Relaxed point defects in BiSbO4 (Pnna)

Each is one defect in a periodic cell, named by the atoms that it adds and removes. Nearby atoms may have rearranged, and its site needn't be the most stable one. Unless it was free, the lattice is the bulk crystal's, which may come from another functional.

One O vacancy (Bi16O63Sb16, charge +2), loosely relaxed in r2SCAN:
95
Lattice="11.2003 0 0 5.6002 0 -9.7818 0 11.7939 0" pbc="T T T"
O 14.734 2.203 -9.777
O 7.655 9.546 -9.755
O 10.45 9.535 -9.756
O 16.045 9.593 -9.767
O 6.313 2.297 -9.656
O 13.5 4.754 -9.343
O 11.693 7.027 -9.339
O 6.064 7.054 -9.3
O 7.824 4.74 -9.235
Sb 7.935 2.861 -8.746
Sb 13.31 2.947 -8.586
Bi 9.856 5.914 -8.62
Bi 15.34 5.972 -8.6
Sb 11.893 8.831 -8.552
Bi 15.37 0.005 -8.496
Sb 6.262 8.866 -8.535
Bi 9.865 11.695 -8.512
O 7.949 1.138 -7.837
O 6.077 10.682 -7.766
O 13.51 1.17 -7.743
O 11.698 10.623 -7.747
O 14.798 3.661 -7.381
O 9.085 3.632 -7.333
O 11.937 3.663 -7.347
O 4.839 8.141 -7.326
O 7.628 8.126 -7.279
O 10.439 8.112 -7.343
O 13.258 8.111 -7.322
O 5.169 1.279 -6.986
O 10.727 1.14 -6.922
O 8.889 10.657 -6.902
O 14.497 10.675 -6.857
Bi 7.027 0.029 -6.2
Bi 12.595 0 -6.148
Sb 10.535 2.926 -6.114
Bi 7.095 6.021 -6.064
Sb 9.089 8.868 -6.093
Sb 14.667 8.852 -6.093
Sb 4.727 2.894 -5.983
Bi 12.589 5.892 -6.038
O 5.132 4.73 -5.483
O 10.699 4.738 -5.346
O 3.276 7.036 -5.32
O 8.899 7.065 -5.299
O 6.42 2.356 -5.089
O 9.156 2.212 -4.906
O 11.918 2.205 -4.853
O 4.837 9.557 -4.858
O 7.639 9.597 -4.901
O 10.457 9.582 -4.867
O 13.25 9.569 -4.867
O 3.454 2.099 -4.825
O 13.546 4.67 -4.503
O 7.951 4.788 -4.475
O 6.098 7.048 -4.5
O 11.691 7.029 -4.436
Bi 4.225 5.871 -3.78
Sb 7.751 2.981 -3.722
Bi 9.819 5.871 -3.705
Sb 6.279 8.846 -3.665
Bi 9.833 0.039 -3.59
Sb 2.064 2.923 -3.598
Sb 11.873 8.833 -3.648
Bi 4.147 11.695 -3.575
O 7.894 1.163 -2.955
O 6.051 10.626 -2.859
O 11.691 10.636 -2.852
O 2.286 1.134 -2.802
O 6.339 3.727 -2.559
O 3.548 3.668 -2.477
O 9.146 3.682 -2.455
O 4.84 8.072 -2.461
O 11.939 3.704 -2.377
O 2.035 8.097 -2.402
O 7.645 8.12 -2.441
O 10.446 8.112 -2.437
O 5.174 1.175 -2.137
O 10.723 1.173 -1.952
O 8.884 10.664 -2.027
O 3.279 10.629 -1.935
Bi 7.011 0.027 -1.329
Sb 4.991 2.956 -1.33
Sb 10.493 2.977 -1.185
Bi 7.007 5.908 -1.177
Sb 3.478 8.805 -1.203
Sb 9.072 8.868 -1.227
Bi 1.374 11.73 -1.238
Bi 1.357 5.923 -1.118
O 5.098 4.732 -0.47
O 10.677 4.771 -0.388
O 3.276 7.01 -0.402
O 8.866 7.065 -0.441
O 3.642 2.136 -0.137
O 6.382 2.241 -0.083
O 7.644 9.581 -0.006

One O vacancy (Bi16O63Sb16, charge +1, atomic moments summing to 0.7 μB), loosely relaxed in r2SCAN:
95
Lattice="11.2003 0 0 5.6002 0 -9.7818 0 11.7939 0" pbc="T T T"
O 7.659 9.553 -9.755
O 16.047 9.583 -9.776
O 11.7 7.039 -9.354
O 13.507 4.745 -9.347
O 7.907 4.785 -9.315
O 6.067 7.05 -9.326
Sb 7.749 2.919 -8.574
Sb 13.317 2.938 -8.582
Bi 9.827 5.885 -8.629
Bi 15.36 5.951 -8.617
Sb 11.884 8.84 -8.563
Sb 6.27 8.852 -8.55
Bi 9.835 11.785 -8.515
Bi 15.381 11.788 -8.501
O 7.953 1.069 -7.82
O 11.696 10.634 -7.762
O 6.068 10.653 -7.76
O 13.525 1.162 -7.741
O 14.847 3.642 -7.418
O 10.446 8.111 -7.353
O 9.181 3.68 -7.316
O 11.999 3.666 -7.3
O 4.84 8.129 -7.342
O 7.629 8.11 -7.285
O 13.254 8.121 -7.325
O 5.169 1.234 -6.972
O 10.722 1.142 -6.893
O 8.895 10.637 -6.917
O 14.5 10.666 -6.873
Bi 7.035 11.781 -6.199
Bi 12.591 11.781 -6.16
Sb 10.55 2.944 -6.098
Bi 7.105 5.99 -6.06
Sb 14.676 8.85 -6.105
Sb 9.097 8.857 -6.111
Sb 4.779 2.892 -6.015
Bi 12.588 5.905 -6.039
O 5.143 4.731 -5.475
O 10.742 4.741 -5.292
O 3.285 7.039 -5.323
O 8.915 7.051 -5.31
O 6.43 2.338 -5.066
O 9.173 2.24 -4.864
O 11.947 2.201 -4.869
O 4.851 9.567 -4.877
O 7.659 9.578 -4.894
O 10.467 9.574 -4.892
O 13.262 9.57 -4.878
O 3.495 2.144 -4.825
O 13.56 4.692 -4.506
O 6.102 7.051 -4.514
O 7.93 4.797 -4.431
O 11.699 7.04 -4.43
Bi 4.233 5.867 -3.784
Sb 7.734 2.98 -3.689
Bi 9.828 5.882 -3.689
Sb 6.278 8.848 -3.671
Sb 11.877 8.849 -3.656
Bi 9.791 0.014 -3.625
Sb 2.074 2.941 -3.613
Bi 4.157 11.724 -3.566
O 7.866 1.155 -2.943
O 6.061 10.635 -2.863
O 11.677 10.657 -2.893
O 2.294 1.15 -2.818
O 3.531 3.679 -2.455
O 6.312 3.669 -2.501
O 4.833 8.087 -2.483
O 10.435 8.13 -2.457
O 9.127 3.699 -2.431
O 11.913 3.711 -2.426
O 2.033 8.121 -2.41
O 7.635 8.118 -2.438
O 5.106 1.147 -2.03
O 10.692 1.163 -2.033
O 3.264 10.636 -1.961
O 8.877 10.661 -2.023
Bi 7.003 0.023 -1.305
Bi 1.347 11.781 -1.26
Sb 4.915 2.945 -1.244
Sb 10.494 2.953 -1.21
Bi 6.998 5.894 -1.174
Sb 3.478 8.825 -1.211
Sb 9.07 8.863 -1.23
Bi 1.388 5.908 -1.134
O 5.115 4.744 -0.459
O 8.88 7.05 -0.458
O 10.716 4.731 -0.369
O 3.29 7.031 -0.426
O 0.711 2.194 -0.02
O 3.546 2.229 -0.007
O 6.33 2.224 -0.014
O 9.101 2.186 -0.032
O 4.86 9.556 -0.001
O 7.655 9.584 -0.004

One Bi vacancy (Bi15O64Sb16, charge -3), loosely relaxed in r2SCAN:
95
Lattice="11.2003 0 0 5.6002 0 -9.7818 0 11.7939 0" pbc="T T T"
O 7.905 4.75 -9.34
O 13.52 4.759 -9.324
O 6.1 7.045 -9.339
O 11.686 7.036 -9.324
Sb 7.727 2.928 -8.55
Sb 13.354 2.937 -8.551
Bi 9.786 5.921 -8.617
Bi 15.42 5.871 -8.618
Sb 6.276 8.868 -8.551
Sb 11.849 8.857 -8.551
Bi 9.513 0.011 -8.361
Bi 15.681 11.789 -8.362
O 13.51 1.141 -7.812
O 7.841 1.211 -7.762
O 6.162 10.591 -7.773
O 11.689 10.655 -7.814
O 6.341 3.708 -7.348
O 9.154 3.724 -7.328
O 11.952 3.685 -7.346
O 14.759 3.687 -7.329
O 4.847 8.076 -7.33
O 7.658 8.089 -7.343
O 10.442 8.11 -7.331
O 13.246 8.111 -7.339
O 10.694 1.167 -6.919
O 14.507 10.625 -6.921
O 8.942 10.657 -6.751
O 5.06 1.134 -6.75
Bi 12.601 0 -6.257
Sb 4.969 2.914 -6.106
Sb 10.523 2.953 -6.125
Bi 7.001 5.898 -6.067
Bi 12.602 5.898 -6.065
Sb 14.68 8.842 -6.122
Sb 9.035 8.879 -6.104
O 5.106 4.765 -5.358
O 8.899 7.028 -5.359
O 10.728 4.757 -5.329
O 3.277 7.036 -5.329
O 11.98 2.247 -4.938
O 3.555 2.263 -4.87
O 10.451 9.533 -4.872
O 13.226 9.55 -4.933
O 6.302 2.282 -4.779
O 9.211 2.27 -4.814
O 4.794 9.526 -4.815
O 7.705 9.51 -4.775
O 7.914 4.761 -4.46
O 13.511 4.767 -4.455
O 6.089 7.034 -4.461
O 11.694 7.029 -4.456
Bi 4.318 0.025 -3.687
Sb 2.134 2.951 -3.683
Sb 7.723 2.952 -3.662
Bi 4.21 5.886 -3.747
Bi 9.796 5.907 -3.746
Sb 6.28 8.842 -3.662
Sb 11.869 8.844 -3.682
Bi 9.682 11.774 -3.685
O 2.346 1.149 -2.914
O 11.654 10.645 -2.912
O 7.925 1.171 -2.819
O 6.077 10.625 -2.822
O 3.564 3.692 -2.465
O 11.95 3.687 -2.471
O 2.049 8.106 -2.467
O 10.435 8.103 -2.467
O 6.372 3.723 -2.409
O 9.138 3.714 -2.442
O 4.862 8.082 -2.444
O 7.625 8.073 -2.402
O 10.712 1.159 -2.103
O 3.291 10.634 -2.107
O 5.144 1.158 -2.017
O 8.857 10.635 -2.017
Bi 1.403 11.793 -1.36
Sb 10.524 2.936 -1.256
Sb 3.479 8.858 -1.255
Bi 7.001 -0.001 -1.214
Sb 4.943 2.961 -1.227
Bi 1.402 5.899 -1.155
Sb 9.06 8.833 -1.225
Bi 7.002 5.898 -1.145
O 10.719 4.753 -0.461
O 3.286 7.041 -0.46
O 5.107 4.769 -0.428
O 8.897 7.024 -0.428
O 0.762 2.247 -0.065
O 2.044 9.548 -0.063
O 3.576 2.274 -0.018
O 6.395 2.26 -0.039
O 9.175 2.252 -0.006
O 4.833 9.543 -0.01
O 7.612 9.537 -0.033
O 10.431 9.522 -0.022

One Bi vacancy (Bi15O64Sb16, charge -2, atomic moments summing to 0.9 μB), loosely relaxed in r2SCAN:
95
Lattice="11.2003 0 0 5.6002 0 -9.7818 0 11.7939 0" pbc="T T T"
O 9.182 2.244 -9.776
O 7.909 4.748 -9.35
O 13.527 4.751 -9.332
O 6.094 7.049 -9.349
O 11.679 7.044 -9.331
Sb 7.719 2.937 -8.561
Sb 13.355 2.935 -8.554
Bi 9.787 5.918 -8.621
Bi 15.42 5.875 -8.621
Sb 6.282 8.861 -8.559
Sb 11.849 8.859 -8.553
Bi 15.659 0.002 -8.363
Bi 9.541 11.791 -8.364
O 13.534 1.136 -7.8
O 7.807 1.18 -7.789
O 6.196 10.62 -7.795
O 11.666 10.658 -7.8
O 6.346 3.703 -7.342
O 9.149 3.698 -7.333
O 11.954 3.671 -7.344
O 14.768 3.675 -7.336
O 4.851 8.101 -7.334
O 7.654 8.093 -7.339
O 10.432 8.12 -7.341
O 13.243 8.122 -7.337
O 10.682 1.156 -6.916
O 14.519 10.637 -6.916
O 5.108 1.153 -6.769
O 8.902 10.639 -6.77
Bi 12.601 -0.001 -6.24
Sb 4.966 2.943 -6.093
Sb 10.524 2.951 -6.12
Bi 7.001 5.899 -6.057
Bi 12.602 5.898 -6.063
Sb 14.678 8.843 -6.118
Sb 9.037 8.85 -6.093
O 5.104 4.779 -5.351
O 8.899 7.015 -5.351
O 10.727 4.753 -5.331
O 3.277 7.04 -5.33
O 11.981 2.235 -4.942
O 3.558 2.257 -4.88
O 10.446 9.535 -4.879
O 13.222 9.562 -4.938
O 6.297 2.279 -4.784
O 9.205 2.265 -4.818
O 4.796 9.528 -4.817
O 7.705 9.514 -4.785
O 7.915 4.758 -4.455
O 13.515 4.764 -4.458
O 6.088 7.038 -4.454
O 11.69 7.032 -4.458
Bi 4.321 0.021 -3.68
Sb 2.134 2.95 -3.687
Sb 7.723 2.951 -3.66
Bi 4.205 5.896 -3.737
Bi 9.8 5.895 -3.738
Sb 6.28 8.845 -3.66
Sb 11.868 8.845 -3.684
Bi 9.681 11.777 -3.679
O 2.346 1.146 -2.925
O 11.654 10.648 -2.922
O 7.921 1.17 -2.824
O 6.082 10.627 -2.827
O 3.56 3.681 -2.457
O 11.948 3.684 -2.475
O 2.053 8.11 -2.472
O 10.442 8.113 -2.457
O 6.366 3.713 -2.412
O 9.135 3.707 -2.436
O 4.867 8.09 -2.436
O 7.632 8.084 -2.406
O 10.712 1.158 -2.1
O 3.291 10.635 -2.104
O 5.136 1.152 -2.006
O 8.865 10.643 -2.007
Bi 1.404 -0.001 -1.373
Sb 10.526 2.937 -1.257
Sb 3.477 8.859 -1.257
Bi 7.001 -0.001 -1.222
Sb 4.941 2.955 -1.222
Bi 1.401 5.899 -1.164
Sb 9.062 8.84 -1.221
Bi 7.002 5.897 -1.146
O 10.719 4.75 -0.458
O 3.285 7.045 -0.458
O 5.11 4.76 -0.424
O 8.894 7.034 -0.423
O 0.761 2.243 -0.063
O 2.044 9.553 -0.06
O 6.396 2.249 -0.034
O 9.182 2.226 -0.001
O 7.612 9.548 -0.027
O 4.827 9.57 -0.005
O 10.424 9.553 0

One Sb vacancy (Bi16O64Sb15, charge -5), relaxed in r2SCAN:
95
Lattice="11.2003 0 0 5.6002 0 -9.7818 0 11.7939 0" pbc="T T T"
O 16.037 9.562 -9.768
O 5.915 1.794 -9.709
O 11.821 2.123 -9.724
O 13.502 4.717 -9.369
O 7.901 4.804 -9.286
O 6.065 7.036 -9.338
O 11.737 7.045 -9.319
Bi 15.501 0.186 -8.564
Bi 9.679 0.296 -8.559
Sb 13.196 2.948 -8.56
Bi 9.685 5.596 -8.555
Bi 15.504 5.711 -8.556
Sb 6.271 8.845 -8.558
Sb 11.84 8.845 -8.559
O 7.896 1.093 -7.83
O 13.5 1.179 -7.752
O 11.733 10.645 -7.798
O 6.063 10.655 -7.78
O 11.816 3.775 -7.405
O 5.913 4.104 -7.414
O 4.835 8.128 -7.352
O 14.543 3.687 -7.268
O 7.628 8.114 -7.319
O 10.468 8.11 -7.322
O 13.232 8.158 -7.305
O 9.096 3.975 -7.012
O 5.111 1.232 -6.894
O 10.701 1.27 -6.909
O 8.928 10.624 -6.873
O 14.526 10.707 -6.879
Bi 7.086 0.073 -6.264
Bi 12.586 11.759 -6.232
Sb 4.898 3.05 -6.142
Sb 10.481 3.052 -6.06
Bi 7.061 5.645 -6.107
Sb 9.083 8.836 -6.132
Sb 14.682 8.889 -6.148
Bi 12.589 5.951 -6.023
O 8.953 7.04 -5.323
O 3.289 7.081 -5.333
O 5.131 4.754 -5.131
O 10.861 4.759 -5.092
O 12.026 2.31 -4.982
O 6.472 2.361 -5.04
O 3.617 2.253 -4.877
O 4.859 9.533 -4.884
O 7.698 9.531 -4.857
O 10.486 9.553 -4.891
O 13.279 9.612 -4.893
O 9.218 2.196 -4.8
O 6.102 7.015 -4.47
O 13.537 4.801 -4.442
O 11.718 7.096 -4.421
O 7.942 4.755 -4.346
Sb 2.155 2.978 -3.698
Bi 4.2 5.995 -3.679
Bi 9.81 5.986 -3.671
Sb 6.307 8.791 -3.695
Bi 4.205 11.703 -3.668
Bi 9.797 11.696 -3.657
Sb 7.756 2.922 -3.641
Sb 11.908 8.901 -3.642
O 2.338 1.144 -2.991
O 7.933 1.097 -2.897
O 6.115 10.596 -2.918
O 11.701 10.678 -2.869
O 3.607 3.705 -2.526
O 2.095 8.161 -2.476
O 10.457 8.159 -2.456
O 6.415 3.589 -2.368
O 9.206 3.648 -2.45
O 4.883 8.139 -2.448
O 7.675 8.08 -2.44
O 5.26 1.139 -2.251
O 12.062 3.539 -2.308
O 10.729 1.143 -2.207
O 8.889 10.61 -2.002
O 3.355 10.65 -2.011
Sb 4.881 2.844 -1.278
Bi 6.987 11.739 -1.317
Bi 1.462 0.254 -1.229
Sb 10.496 2.847 -1.197
Sb 9.082 8.802 -1.188
Sb 3.482 8.853 -1.203
Bi 1.489 5.823 -1.071
Bi 6.986 5.93 -1.105
O 8.927 6.982 -0.461
O 3.331 7.064 -0.464
O 5.1 4.624 -0.427
O 10.714 4.663 -0.442
O 3.5 1.911 -0.328
O 8.947 2.208 -0.064
O 7.635 9.532 -0.027
O 2.03 9.576 -0.013
O 4.869 9.58 -0.015

One Sb vacancy (Bi16O64Sb15, charge -4, atomic moments summing to 0.9 μB), loosely relaxed in r2SCAN:
95
Lattice="11.2003 0 0 5.6002 0 -9.7818 0 11.7939 0" pbc="T T T"
O 16.031 9.561 -9.766
O 5.937 1.779 -9.717
O 11.843 2.133 -9.727
O 7.956 4.726 -9.404
O 13.517 4.721 -9.364
O 6.09 7.017 -9.317
O 11.694 7.03 -9.319
Bi 15.513 0.195 -8.574
Sb 13.219 2.948 -8.561
Bi 9.667 5.636 -8.624
Sb 6.263 8.846 -8.559
Sb 11.824 8.846 -8.56
Bi 9.663 0.257 -8.49
Bi 15.514 5.704 -8.546
O 13.516 1.177 -7.756
O 6.09 10.677 -7.804
O 11.691 10.662 -7.802
O 7.957 1.176 -7.707
O 11.841 3.765 -7.398
O 5.939 4.115 -7.402
O 4.829 8.13 -7.353
O 14.558 3.689 -7.266
O 7.616 8.126 -7.308
O 10.436 8.098 -7.34
O 13.208 8.168 -7.299
O 9.137 3.955 -7.081
O 5.116 1.236 -6.893
O 10.738 1.252 -6.921
O 8.912 10.632 -6.874
O 14.527 10.698 -6.898
Bi 7.039 0.095 -6.227
Bi 12.611 11.766 -6.228
Sb 10.51 3.034 -6.07
Sb 4.911 3.063 -6.141
Bi 7.011 5.71 -6.072
Sb 9.073 8.835 -6.124
Sb 14.677 8.889 -6.144
Bi 12.598 5.936 -6.033
O 8.933 7.041 -5.315
O 3.286 7.079 -5.337
O 5.12 4.761 -5.111
O 10.848 4.752 -5.123
O 12.037 2.295 -4.977
O 6.465 2.353 -5.028
O 3.625 2.26 -4.871
O 4.859 9.538 -4.882
O 10.488 9.55 -4.909
O 13.279 9.612 -4.89
O 9.217 2.201 -4.831
O 7.699 9.542 -4.847
O 6.086 7.025 -4.451
O 7.947 4.756 -4.369
O 13.527 4.798 -4.427
O 11.709 7.084 -4.437
Sb 2.164 2.97 -3.689
Bi 4.175 5.998 -3.665
Bi 9.812 5.971 -3.673
Sb 6.301 8.806 -3.681
Sb 11.902 8.884 -3.655
Bi 4.208 11.719 -3.664
Bi 9.773 11.693 -3.672
Sb 7.766 2.928 -3.65
O 2.344 1.141 -2.968
O 7.926 1.1 -2.91
O 6.108 10.607 -2.902
O 11.685 10.665 -2.886
O 9.222 3.638 -2.462
O 3.61 3.696 -2.5
O 2.095 8.148 -2.486
O 10.457 8.155 -2.458
O 6.432 3.602 -2.367
O 4.885 8.143 -2.429
O 7.675 8.081 -2.443
O 12.061 3.544 -2.314
O 5.247 1.145 -2.219
O 10.721 1.136 -2.228
O 3.334 10.648 -2.021
O 8.887 10.612 -1.998
Bi 1.411 0.185 -1.266
Sb 4.91 2.862 -1.27
Bi 6.997 11.753 -1.306
Sb 10.512 2.833 -1.197
Sb 9.078 8.802 -1.192
Sb 3.472 8.854 -1.211
Bi 1.441 5.801 -1.108
Bi 7.009 5.925 -1.11
O 3.314 7.057 -0.462
O 5.136 4.645 -0.418
O 10.716 4.659 -0.444
O 8.927 6.992 -0.441
O 3.544 1.93 -0.257
O 8.958 2.207 -0.072
O 7.611 9.525 -0.035
O 2.019 9.566 -0.025
O 4.838 9.595 0.001

One interstitial O atom (Bi16O65Sb16, charge -2), loosely relaxed in r2SCAN:
97
Lattice="11.2003 0 0 5.6002 0 -9.7818 0 11.7939 0" pbc="T T T"
O 10.417 9.62 -9.719
O 16.034 9.646 -9.709
O 6.247 2.001 -9.635
O 11.77 2.247 -9.577
O 5.803 4.365 -9.622
O 6.076 7.096 -9.375
O 11.686 7.14 -9.446
O 8.132 4.797 -9.295
O 13.225 4.855 -9.037
Bi 15.448 5.766 -8.807
Sb 7.678 2.968 -8.615
Bi 9.958 5.88 -8.647
Sb 11.902 8.875 -8.578
Bi 9.887 0.047 -8.495
Bi 15.529 0.061 -8.499
Sb 13.297 2.955 -8.519
Sb 6.283 8.872 -8.543
O 7.994 1.143 -7.827
O 13.567 1.125 -7.835
O 6.15 10.679 -7.74
O 11.732 10.657 -7.737
O 9.348 3.575 -7.543
O 14.922 3.592 -7.504
O 7.684 8.125 -7.36
O 4.912 8.139 -7.277
O 10.499 8.136 -7.31
O 13.263 8.157 -7.34
O 6.575 3.576 -7.08
O 12.142 3.541 -7.039
O 8.941 10.644 -6.926
O 14.554 10.659 -6.928
O 5.172 1.137 -6.827
O 10.78 1.1 -6.836
Bi 12.705 0.012 -6.185
Bi 7.136 0.062 -6.176
Sb 4.926 2.947 -6.087
Sb 10.497 2.911 -6.098
Bi 6.981 5.932 -6.051
Bi 12.568 5.92 -6.052
Sb 9.092 8.844 -6.111
Sb 14.687 8.858 -6.12
O 10.644 4.751 -5.373
O 5.058 4.776 -5.344
O 8.861 7.047 -5.321
O 3.26 7.06 -5.326
O 8.899 2.153 -5.184
O 3.379 2.235 -5.053
O 7.601 9.574 -4.959
O 13.219 9.583 -4.931
O 4.806 9.58 -4.813
O 10.409 9.572 -4.817
O 6.153 2.221 -4.688
O 11.757 2.199 -4.681
O 7.838 4.757 -4.419
O 13.453 4.776 -4.429
O 6.066 7.055 -4.44
O 11.67 7.054 -4.432
Sb 7.74 2.901 -3.715
Sb 2.107 2.952 -3.674
Bi 9.781 5.826 -3.701
Bi 4.171 5.932 -3.72
Sb 6.288 8.859 -3.654
Bi 4.272 0.011 -3.576
Bi 9.948 0.122 -3.565
Sb 11.876 8.855 -3.637
O 7.935 1.076 -2.993
O 2.351 1.158 -2.901
O 9.498 3.355 -2.929
O 6.126 10.654 -2.84
O 11.735 10.66 -2.842
O 3.723 3.628 -2.645
O 2.097 8.122 -2.46
O 7.705 8.159 -2.474
O 4.876 8.139 -2.421
O 10.483 8.134 -2.372
O 12.116 3.672 -2.26
O 6.607 3.555 -2.234
O 5.163 1.14 -1.955
O 3.336 10.66 -2.016
O 8.952 10.694 -2.033
O 10.749 1.187 -1.885
Bi 7.103 0.04 -1.289
Bi 1.451 0.099 -1.236
Sb 4.942 2.96 -1.222
Sb 10.499 3.115 -1.173
Sb 3.489 8.868 -1.207
Sb 9.087 8.913 -1.204
O 9.517 5.024 -1.112
Bi 1.479 5.876 -1.053
Bi 7.208 5.873 -1.139
O 5.113 4.807 -0.576
O 3.309 7.084 -0.378
O 3.397 2.241 -0.194
O 8.965 2.33 -0.168
O 8.762 7.285 -0.224
O 7.605 9.705 -0.062
O 2.024 9.589 -0.035

One interstitial O atom (Bi16O65Sb16, charge -1, atomic moments summing to 0.9 μB), loosely relaxed in r2SCAN:
97
Lattice="11.2003 0 0 5.6002 0 -9.7818 0 11.7939 0" pbc="T T T"
O 6.28 2.187 -9.684
O 10.377 9.565 -9.664
O 15.994 9.613 -9.653
O 11.845 2.254 -9.618
O 16.619 4.579 -9.592
O 11.678 7.088 -9.381
O 7.975 4.766 -9.341
O 6.024 7.096 -9.253
O 13.436 4.843 -9.176
Bi 9.822 5.901 -8.668
Sb 7.745 2.949 -8.583
Sb 11.898 8.857 -8.552
Bi 9.907 0.021 -8.511
Bi 15.514 0.044 -8.487
Sb 13.339 2.975 -8.537
Bi 15.347 5.983 -8.473
Sb 6.295 8.896 -8.52
O 7.982 1.116 -7.864
O 13.592 1.152 -7.822
O 6.159 10.694 -7.736
O 11.759 10.658 -7.747
O 9.333 3.622 -7.532
O 14.88 3.651 -7.438
O 7.735 8.147 -7.405
O 13.333 8.137 -7.391
O 10.547 8.129 -7.245
O 4.943 8.172 -7.205
O 6.55 3.591 -7.12
O 12.107 3.61 -7.13
O 10.805 1.13 -6.883
O 5.184 1.154 -6.859
O 8.966 10.664 -6.902
O 14.562 10.672 -6.897
Bi 12.707 0.041 -6.18
Bi 7.144 0.079 -6.167
Sb 4.925 2.948 -6.091
Sb 10.511 2.918 -6.111
Sb 9.089 8.856 -6.106
Sb 14.675 8.869 -6.085
Bi 6.955 5.917 -6.046
Bi 12.538 5.913 -6.034
O 10.655 4.748 -5.37
O 8.834 7.053 -5.364
O 5.057 4.772 -5.328
O 3.257 7.052 -5.332
O 8.899 2.133 -5.234
O 3.398 2.217 -5.037
O 7.564 9.563 -4.979
O 13.16 9.575 -4.973
O 10.363 9.559 -4.753
O 6.156 2.199 -4.709
O 11.792 2.22 -4.712
O 4.759 9.556 -4.738
O 7.846 4.721 -4.472
O 13.453 4.77 -4.425
O 6.07 7.036 -4.407
O 11.651 7.047 -4.417
Bi 9.742 5.864 -3.752
Sb 2.131 2.95 -3.663
Sb 7.736 2.875 -3.745
Bi 4.148 5.926 -3.705
Bi 4.29 0.01 -3.569
Bi 9.952 0.095 -3.553
Sb 6.291 8.842 -3.636
Sb 11.871 8.852 -3.628
O 7.921 1.042 -3.016
O 9.49 3.261 -2.973
O 2.361 1.15 -2.897
O 6.134 10.632 -2.822
O 11.754 10.655 -2.823
O 3.749 3.621 -2.639
O 2.132 8.122 -2.517
O 7.741 8.124 -2.48
O 4.923 8.111 -2.354
O 6.611 3.579 -2.264
O 10.531 8.109 -2.318
O 12.148 3.665 -2.234
O 5.191 1.136 -1.955
O 3.353 10.663 -1.992
O 8.968 10.665 -2.021
O 10.769 1.155 -1.87
O 9.829 5.021 -1.474
Bi 7.118 0.028 -1.294
Bi 1.475 0.091 -1.231
Sb 4.978 2.956 -1.224
Sb 10.513 3.079 -1.223
Sb 3.48 8.853 -1.214
Sb 9.1 8.882 -1.191
Bi 1.278 5.915 -1.053
Bi 7.115 5.912 -1.128
O 5.127 4.795 -0.518
O 3.232 7.059 -0.428
O 8.834 7.168 -0.275
O 3.47 2.234 -0.153
O 9.012 2.339 -0.168
O 1.982 9.577 -0.08
O 7.585 9.625 -0.083

One interstitial Bi atom (Bi17O64Sb16, charge +5), loosely relaxed in r2SCAN:
97
Lattice="11.2003 0 0 5.6002 0 -9.7818 0 11.7939 0" pbc="T T T"
O 11.764 2.302 -9.588
O 10.25 9.542 -9.594
O 15.881 9.484 -9.563
O 6.076 2.636 -9.455
O 5.97 6.978 -9.287
O 11.649 7.057 -9.306
O 7.655 4.746 -9.202
O 13.36 4.885 -9.186
Bi 9.718 6.006 -8.675
Sb 7.968 2.839 -8.583
Sb 13.318 2.986 -8.612
Bi 5.573 4.61 -8.613
Sb 6.313 8.841 -8.577
Sb 11.843 8.9 -8.621
Bi 15.539 0.007 -8.459
Bi 10.003 11.787 -8.528
Bi 14.698 6.664 -8.281
O 7.975 1.034 -7.949
O 13.632 1.196 -7.851
O 6.196 10.618 -7.767
O 11.832 10.674 -7.799
O 9.475 3.606 -7.615
O 15.085 3.581 -7.582
O 13.442 8.222 -7.556
O 7.783 8.068 -7.501
O 4.93 8.132 -7.215
O 10.62 8.127 -7.207
O 6.621 3.515 -7.073
O 12.222 3.584 -7.044
O 9.013 10.632 -6.951
O 5.226 1.111 -6.818
O 10.796 1.11 -6.847
O 14.614 10.686 -6.845
Bi 12.75 0.118 -6.182
Bi 7.186 11.758 -6.19
Sb 10.555 2.902 -6.092
Sb 9.105 8.843 -6.145
Sb 4.906 2.839 -5.963
Bi 12.381 5.813 -5.98
Bi 6.968 6.05 -5.971
Sb 3.509 8.925 -5.992
O 3.25 7.035 -5.478
O 5.033 4.725 -5.402
O 8.868 7.02 -5.399
O 10.581 4.737 -5.327
O 8.889 2.261 -5.224
O 3.286 2.179 -5.135
O 7.505 9.518 -5.122
O 13.071 9.528 -5.094
O 11.741 2.185 -4.655
O 10.272 9.498 -4.681
O 6.14 2.175 -4.607
O 4.74 9.556 -4.641
O 13.42 4.734 -4.448
O 7.785 4.797 -4.418
O 6.03 7.08 -4.415
O 11.634 6.98 -4.312
Bi 4.098 5.852 -3.809
Sb 2.118 2.902 -3.657
Sb 7.732 2.928 -3.727
Bi 9.641 5.887 -3.701
Sb 11.862 8.847 -3.699
Bi 9.973 0.038 -3.624
Bi 4.391 0.051 -3.596
Sb 6.348 8.871 -3.627
O 2.412 1.092 -2.952
O 8.056 1.15 -2.964
O 9.4 3.582 -2.854
O 11.799 10.637 -2.894
O 6.245 10.682 -2.875
O 3.804 3.578 -2.765
O 7.911 8.12 -2.677
O 2.217 8.103 -2.649
O 6.608 3.632 -2.231
O 12.162 3.626 -2.247
O 5.084 8.109 -2.25
O 10.716 8.097 -2.189
O 3.402 10.633 -2.049
O 9.041 10.692 -2.026
O 5.238 1.129 -1.935
O 10.827 1.089 -1.906
Bi 1.214 6.362 -1.452
Sb 10.506 2.916 -1.398
Bi 7.187 0.082 -1.296
Sb 4.971 2.959 -1.278
Sb 3.54 8.843 -1.278
Sb 9.098 8.904 -1.274
Bi 1.585 11.738 -1.32
Bi 6.87 5.881 -1.187
O 10.421 4.818 -0.737
O 4.974 4.81 -0.535
O 3.173 7.032 -0.548
O 8.784 7.13 -0.483
O 3.383 2.239 -0.322
O 8.976 2.346 -0.261
O 1.88 9.455 -0.263
O 7.484 9.557 -0.24
